Relaxed crystal structures

Cr2SiO4 (P-1), relaxed in PBE+U:
{"group": "P-1", "cell": {"a": 5.775, "b": 5.842, "c": 6.315, "alpha": 80.63, "beta": 64.21, "gamma": 62.78}, "sites": [["Cr", "2i", 0.1018, 0.3621, 0.257], ["Cr", "2i", 0.2554, 0.9902, 0.7526], ["Si", "2i", 0.3567, 0.7671, 0.2381], ["O", "2i", 0.1515, 0.0077, 0.1146], ["O", "2i", 0.1677, 0.6129, 0.3969], ["O", "2i", 0.3251, 0.4245, 0.9343], ["O", "2i", 0.3876, 0.9371, 0.4015]]}
